Relaxed point defects in CsGaTe2 (C2/c)

Each is one defect in a periodic cell, named by the atoms that it adds and removes. Nearby atoms may have rearranged, and its site needn't be the most stable one. Unless it was free, the lattice is the bulk crystal's, which may come from another functional.

One interstitial H atom (Cs12Ga12HTe24, charge +1), loosely relaxed in r2SCAN:
49
Lattice="0 13.3054 0 5.5332 0 -12.2644 -12.4171 6.6527 0.1043" pbc="T T T"
Te -5.749 8.334 -11.607
Te 2.452 8.256 -11.61
Te -1.482 14.759 -11.568
H -4.223 7.824 -11.041
Ga 0.56 6.641 -10.738
Ga -3.453 13.241 -10.676
Cs -3.354 4.671 -10.593
Cs 4.583 5.058 -10.623
Cs 0.487 11.508 -10.611
Ga -7.594 19.846 -10.576
Te -1.513 8.046 -9.854
Te 2.91 1.447 -9.848
Te -5.441 14.739 -9.794
Te 1.164 5.234 -8.593
Te -2.882 11.849 -8.503
Te -6.852 18.579 -8.448
Ga -0.81 6.702 -7.659
Ga -4.847 13.365 -7.614
Cs -0.657 15.065 -7.61
Ga -8.871 6.755 -7.541
Cs -8.901 15.115 -7.532
Cs -4.749 8.495 -7.425
Te -6.781 11.847 -6.659
Te 1.649 11.847 -6.701
Te -2.64 5.126 -6.624
Te -0.174 8.192 -5.578
Te -4.286 14.84 -5.498
Te -8.355 8.232 -5.421
Cs 2.03 4.937 -4.632
Cs -2.143 11.561 -4.6
Cs -6.182 4.909 -4.528
Ga -2.034 6.632 -4.537
Ga -10.246 6.67 -4.475
Ga -6.199 13.304 -4.533
Te 0.132 1.463 -3.697
Te -3.985 8.154 -3.633
Te -8.154 14.802 -3.59
Te -5.56 11.899 -2.388
Te -1.431 5.276 -2.344
Te -9.629 18.606 -2.269
Cs -7.327 8.508 -1.562
Ga 0.717 13.305 -1.627
Ga -3.447 6.736 -1.478
Ga -7.562 13.342 -1.469
Cs -11.601 15.105 -1.477
Cs -3.51 15.126 -1.536
Te -5.383 5.162 -0.615
Te -9.479 11.781 -0.554
Te -1.187 11.842 -0.6

One interstitial H atom (Cs12Ga12HTe24, charge -1), loosely relaxed in r2SCAN:
49
Lattice="0 13.3054 0 5.5332 0 -12.2644 -12.4171 6.6527 0.1043" pbc="T T T"
Ga 4.405 1.071 -11.556
Te 2.719 8.047 -11.576
Te -5.394 8.039 -11.484
Te -1.433 14.636 -11.526
Ga 0.698 6.611 -10.658
Cs -7.523 11.416 -10.703
Ga -3.441 13.147 -10.663
Cs 1.047 11.565 -10.613
Cs -3.557 4.795 -10.525
Te -5.374 14.687 -9.762
Te -1.195 8.177 -9.721
Te 3.019 1.529 -9.433
Te 1.245 5.155 -8.526
Te -2.932 11.672 -8.532
Te -6.857 18.111 -8.219
Ga -0.655 6.711 -7.585
Cs -5.087 8.238 -7.605
Ga -4.841 13.233 -7.626
Cs -0.69 15.008 -7.582
Ga -8.689 19.699 -7.519
Cs -9.005 15.099 -7.441
Te -2.609 5.193 -6.679
Te -6.829 11.784 -6.683
Te 1.493 11.823 -6.733
Te -4.187 14.638 -5.495
Te -0.014 8.065 -5.401
Te -8.28 7.961 -5.321
Cs -6.074 4.829 -4.501
Ga -2.021 6.594 -4.521
Cs -10.21 11.441 -4.52
Cs -1.894 11.541 -4.523
Ga -6.175 13.173 -4.54
Ga -10.304 19.854 -4.482
Te 0.254 1.498 -3.621
Te -3.92 8.169 -3.6
Te -8.032 14.78 -3.571
Te -1.565 5.082 -2.41
Te -5.701 11.695 -2.398
Te -9.838 18.328 -2.338
Cs -3.9 15.128 -1.761
Ga -3.454 6.67 -1.476
Cs -7.719 8.382 -1.473
Cs 0.528 8.425 -1.459
Ga -7.587 13.274 -1.451
Ga -11.627 6.673 -1.386
Te -5.477 5.24 -0.556
Te -9.606 11.829 -0.601
Te -1.387 12.112 -0.629
H -1.582 2.268 -0.226

One interstitial H atom (Cs12Ga12HTe24, atomic moments summing to 0.5 μB), relaxed in r2SCAN:
49
Lattice="0 13.3054 0 5.5332 0 -12.2644 -12.4171 6.6527 0.1043" pbc="T T T"
Te 2.545 8.21 -11.583
Te -1.508 14.793 -11.566
H -4.178 7.885 -11.332
Te -5.783 8.396 -11.29
Cs 4.64 4.992 -10.677
Ga 0.634 6.623 -10.71
Ga 4.765 13.13 -10.709
Ga -3.45 13.237 -10.681
Cs -3.494 4.797 -10.643
Cs 0.6 11.517 -10.639
Te 2.867 1.443 -9.832
Te -1.387 8.073 -9.823
Te -5.454 14.722 -9.807
Te 1.21 5.204 -8.56
Te -2.875 11.849 -8.507
Te -6.969 18.497 -8.428
Ga -0.761 6.694 -7.646
Cs 3.431 8.449 -7.648
Ga -4.847 13.358 -7.625
Cs -0.649 15.074 -7.605
Ga -8.93 6.739 -7.538
Cs -4.792 8.471 -7.443
Te -6.79 11.847 -6.68
Te 1.574 11.858 -6.687
Te -2.634 5.152 -6.636
Te -0.161 8.186 -5.552
Te -4.291 14.827 -5.505
Te -8.374 8.214 -5.43
Cs 2.018 4.905 -4.632
Cs -2.05 11.603 -4.581
Cs -6.223 4.913 -4.51
Ga -2.045 6.646 -4.535
Ga -6.205 13.287 -4.544
Ga -10.295 6.681 -4.438
Te 0.112 1.526 -3.732
Te -3.988 8.172 -3.62
Te -8.154 14.792 -3.61
Te -1.428 5.278 -2.355
Te -5.555 11.909 -2.383
Te -9.579 18.548 -2.338
Ga -3.432 6.744 -1.471
Cs -7.421 8.481 -1.536
Ga -7.554 13.364 -1.47
Cs -3.354 15.099 -1.539
Cs -11.62 15.155 -1.488
Ga -11.673 6.708 -1.447
Te -5.343 5.153 -0.589
Te -9.478 11.798 -0.571
Te -1.247 11.774 -0.619
